Relaxed surfaces of Ge2Ni3Ga3 (R3m)

Miller indices refer to the conventional cell with roughly a = 4.0 Å, c = 24.3 Å. A slab's termination, or an adsorbate's site, needn't be the most stable one. Unless it was free, the lattice is the bulk crystal's, which may come from another functional.

A (0001) slab (3 Ga, 2 Ge and 3 Ni atoms), relaxed in RPBE with the first 4 atoms held:
8
Lattice="4.1186 0 0 -2.0593 3.5668 0 0 0 20.653" pbc="T T F"
Ge 0 0 5.622
Ni 0 2.378 6.687
Ga 2.059 1.189 7.329
Ni 0 0 8.164
Ga 0 2.378 9.197
Ga 0 0 10.724
Ni 0 2.378 11.669
Ge 2.059 1.189 12.315

A (0001) slab with OH added as an adsorbate (9 Ga, 6 Ge, 1 H, 9 Ni and 1 O atoms), relaxed in RPBE with the first 12 atoms held:
26
Lattice="0 7.1337 0 -6.1779 3.5668 0 0 0 20.653" pbc="T T F"
Ge 0 0 5.622
Ge -2.059 3.567 5.622
Ge -4.119 7.134 5.622
Ni -4.119 2.378 6.687
Ni 0 2.378 6.687
Ni -2.059 5.945 6.687
Ga -2.059 1.189 7.329
Ga -4.119 4.756 7.329
Ga 0 4.756 7.329
Ni 0 0 8.164
Ni -2.059 3.567 8.164
Ni -4.119 7.134 8.164
Ga 0 2.381 9.153
Ga -2.054 5.943 9.157
Ga -4.124 9.51 9.157
Ga 0 0.009 10.726
Ga -2.069 3.565 10.723
Ga -4.109 7.132 10.723
Ni -4.107 2.389 11.596
Ni 0 2.365 11.588
Ni -2.071 5.956 11.596
Ge -2.062 1.196 12.277
Ge 0 4.74 12.27
Ge -4.116 4.763 12.277
O 0 4.679 14.112
H 0 5.579 14.481

A (0001) slab with OH added as an adsorbate (9 Ga, 6 Ge, 1 H, 9 Ni and 1 O atoms), relaxed in RPBE with the first 12 atoms held:
26
Lattice="0 7.1337 0 -6.1779 3.5668 0 0 0 20.653" pbc="T T F"
Ge -2.059 1.189 5.818
Ge -4.119 4.756 5.818
Ge 0 4.756 5.818
Ni -4.119 2.378 6.461
Ni 0 2.378 6.461
Ni -2.059 5.945 6.461
Ga 0 0 7.415
Ga -2.059 3.567 7.415
Ga -4.119 7.134 7.415
Ga -4.119 2.378 8.926
Ga 0 2.378 8.926
Ga -2.059 5.945 8.926
Ni -6.17 3.571 9.944
Ni -2.067 3.564 9.943
Ni -4.118 7.125 9.948
Ga -2.016 1.214 10.782
Ga -4.119 4.714 10.809
Ga -0.048 4.783 10.767
Ni -6.139 5.974 11.44
Ni -2.099 5.973 11.434
Ni -4.12 9.465 11.438
Ge -4.141 7.191 12.438
Ge -2.05 3.565 12.502
Ge -0.011 7.126 12.501
O -4.12 7.225 14.268
H -4.325 6.336 14.609

A (0001) slab with H2O added as an adsorbate (9 Ga, 6 Ge, 2 H, 9 Ni and 1 O atoms), relaxed in RPBE with the first 12 atoms held:
27
Lattice="0 7.1337 0 -6.1779 3.5668 0 0 0 20.653" pbc="T T F"
Ge 0 0 5.622
Ge -2.059 3.567 5.622
Ge -4.119 7.134 5.622
Ni -4.119 2.378 6.687
Ni 0 2.378 6.687
Ni -2.059 5.945 6.687
Ga -2.059 1.189 7.329
Ga -4.119 4.756 7.329
Ga 0 4.756 7.329
Ni 0 0 8.164
Ni -2.059 3.567 8.164
Ni -4.119 7.134 8.164
Ga -4.119 2.379 9.185
Ga -6.176 5.944 9.186
Ga -2.06 5.944 9.185
Ga -2.052 3.562 10.716
Ga -4.117 7.14 10.716
Ga -0.005 7.13 10.716
Ni -4.117 2.379 11.651
Ni -6.175 5.943 11.655
Ni -2.059 5.943 11.652
Ge -2.059 1.189 12.301
Ge -4.116 4.755 12.288
Ge -6.177 8.321 12.299
H -5.735 4.835 15.607
O -4.836 4.593 15.885
H -4.913 3.653 16.113
